Tetragonal V6Ga2C from first principles

V6Ga2C was modelled from Ti6Ga2C (P4/mmm; itself a constructed crystal) by replacing Ti by V.

Method
We optimised the atoms and lattice with plane-wave r2SCAN in VASP, keeping the symmetry. We then ran RPA@r2SCAN (VASP) on the result. For comparison we relaxed it with PBEsol (VASP).

Computing times, on virtual CPUs of a shared Intel Xeon server
Method | k-points | One run
r2SCAN (VASP) | 8×8×4 | 3.2 min on 2 CPUs
PBEsol (VASP) | 8×8×4 | 4.6 min on 1 CPU
rSCAN (VASP) | 8×8×4 | 3.3 min on 2 CPUs
RPA@r2SCAN (VASP) | n/a | 4.2 h on 16 CPUs
One run is the wall time to compute the 9-atom cell from scratch, at fixed geometry with those k-points, plus any analysis of its bands, orbitals and charges, which differs between methods. The RPA's time for a cell covers about twenty starts of its program, on the primitive cell and several k-meshes, which count as one run.

The formation energy's elemental references include diamond-cubic C. The RPA's numerical error is about 5 meV per atom in a crystal with a clear gap and 15 in one without, or at times three times that, so it doesn't resolve smaller differences. The density of states is a broadened average over interpolated bands, and can be 20% or more from the value at the Fermi level itself.

Structure
The crystal is tetragonal (P4/mmm). Its primitive cell in JSON:
{"lattice_angstrom": [[4.0522, 0.0, 0.0], [0.0, 4.0522, 0.0], [0.0, 0.0, 6.9693]], "species": ["C", "V", "V", "V", "V", "V", "V", "Ga", "Ga"], "fractional": [[0.0, 0.0, 0.0], [0.0, 0.5, 0.5], [0.5, 0.0, 0.5], [0.0, 0.5, 0.0], [0.5, 0.0, 0.0], [0.0, 0.0, 0.2854], [0.0, 0.0, 0.7146], [0.5, 0.5, 0.254], [0.5, 0.5, 0.746]]}

Properties
Method | Formation energy (eV/atom) | Volume per atom (Å³) | Bulk modulus (GPa) | Density of states at E_F (states/eV per atom)
r2SCAN | −0.355 | 12.72 | 197 | 0.65
PBEsol | −0.328 | 12.45 | 200 | 0.71
RPA@r2SCAN | −0.329 | n/a | n/a | n/a

It has no band gap in r2SCAN, and the states at the Fermi level are mainly V d.

Stability
At 0 K, PBEsol finds no imaginary vibration at the zone centre.